Relaxed structures: Fdd2 Sr3P4(010) on I41/a BaWO4(101)

1 cell of Sr3P4(010) on 1 of BaWO4(101), with [001] along [010]; the film is strained by −3.6% and −3.9% in the plane and +2.8% along its normal. The learned potential PET-MAD placed the film on the substrate, for up to three pairs of terminations. DFT then relaxed up to 6 Å on each side of the interface, with the rest of the substrate held and the rest of the film rigid, and the same atoms of each slab alone.

The interface (8 Ba, 32 O, 24 P, 18 Sr and 8 W atoms), relaxed in r2SCAN+rVV10:
90
Lattice="5.609 0 0 2.8045 6.8779 0 0 0 60.48" pbc="T T F"
O 7.349 6.597 7.217
Ba 2.881 1.78 7.331
O 3.427 4.278 7.552
O 6.274 3.107 8.112
W 2.849 5.766 8.32
O 4.247 6.867 8.587
O 4.271 1.68 9.524
W 5.607 2.856 9.726
O 7.685 5.41 9.901
O 4.909 4.316 10.479
O 1.307 2.246 10.776
Ba 5.614 6.857 10.995
Ba 2.804 4.027 12.279
O 4.314 1.781 12.497
O 3.521 6.597 12.785
O 6.326 5.556 13.25
W 5.609 1.16 13.56
O 1.295 2.365 13.807
O 4.314 3.966 14.593
W 5.609 5.171 14.84
O 4.892 0.775 15.15
O 4.892 6.612 15.615
O 6.905 4.55 15.902
Ba 2.804 2.304 16.12
Ba 2.804 6.314 17.401
O 4.314 4.068 17.619
O 6.326 2.006 17.906
O 3.521 0.965 18.371
W 5.609 3.447 18.681
O 6.904 4.652 18.928
O 4.314 6.253 19.715
W 2.804 0.58 19.962
O 4.892 3.062 20.272
O 2.088 2.021 20.737
O 6.904 6.837 21.024
Ba 2.804 4.591 21.242
Ba 5.615 1.685 22.512
O 4.297 6.217 22.96
O 6.389 4.231 23.201
O 3.55 3.202 23.39
W 5.65 5.662 23.981
O 4.092 0.048 24.051
O 1.437 1.735 24.742
W 2.775 2.902 24.969
O 5.071 5.394 25.66
O 2.348 4.433 25.752
O 4.064 2.219 25.993
Ba 5.66 0.159 26.296
Sr 4.476 3.828 27.786
P 1.567 2.463 28.216
P 5.759 1.406 29.508
P 3.021 6.012 29.451
Sr 2.999 0.435 29.809
P 4.378 4.89 30.832
Sr 1.594 3.741 30.999
Sr 0.216 0.269 32.496
P 2.973 1.509 32.686
P 1.574 2.625 33.986
Sr 4.391 3.751 34.003
P 7.192 4.886 34.021
P 2.961 5.973 35.362
Sr 2.982 0.3 35.494
Sr 1.578 3.736 36.973
P 4.355 2.534 37.11
P 2.982 1.438 38.45
Sr 0.177 0.315 38.468
P 5.778 6.056 38.479
P 7.162 4.965 39.813
Sr 4.383 3.762 39.955
Sr 2.984 0.324 41.433
P 5.765 1.529 41.573
P 4.379 2.625 42.904
Sr 1.587 3.751 42.92
P 4.388 4.886 42.938
P 5.765 5.973 44.28
Sr 0.178 0.3 44.412
Sr 4.383 3.736 45.89
P 1.551 2.534 46.028
Sr 2.981 0.315 47.385
P 5.787 1.438 47.367
P 2.974 6.056 47.397
P 4.369 4.954 48.712
Sr 1.59 3.737 48.882
Sr 0.148 0.333 50.348
P 2.942 1.493 50.512
Sr 4.391 3.853 51.625
P 7.213 4.85 51.849
P 1.594 2.601 51.936
P 2.915 5.965 53.216
Sr 2.893 0.182 53.258

The strained slab of Fdd2 Sr3P4(010) alone (24 P and 18 Sr atoms), relaxed in r2SCAN+rVV10:
42
Lattice="5.609 0 0 2.8045 6.8779 0 0 0 38.4" pbc="T T F"
Sr 4.246 3.64 6.594
P 1.46 2.554 6.693
P 2.926 6.047 7.93
P 5.743 1.421 8.039
Sr 2.925 0.415 8.226
P 4.28 4.933 9.352
Sr 7.114 3.761 9.543
Sr 0.151 0.289 11
P 2.92 1.518 11.183
P 1.518 2.629 12.493
Sr 4.336 3.756 12.509
P 7.137 4.89 12.527
P 2.905 5.978 13.868
Sr 2.927 0.305 14
Sr 7.131 3.74 15.479
P 4.3 2.539 15.616
Sr 5.73 0.319 16.974
P 2.926 1.442 16.956
P 5.722 6.06 16.985
P 7.106 4.969 18.319
Sr 4.327 3.766 18.461
Sr 2.928 0.329 19.939
P 5.709 1.533 20.079
P 4.323 2.629 21.41
Sr 1.531 3.756 21.426
P 4.332 4.89 21.444
P 5.71 5.978 22.786
Sr 5.731 0.305 22.918
Sr 4.327 3.74 24.396
P 1.495 2.539 24.534
Sr 2.926 0.319 25.891
P 5.731 1.442 25.873
P 2.918 6.06 25.903
P 4.313 4.958 27.218
Sr 1.534 3.742 27.388
Sr 5.702 0.338 28.854
P 2.887 1.497 29.018
Sr 4.335 3.858 30.131
P 1.538 2.605 30.442
P 7.157 4.855 30.355
P 2.86 5.97 31.723
Sr 2.837 0.186 31.764
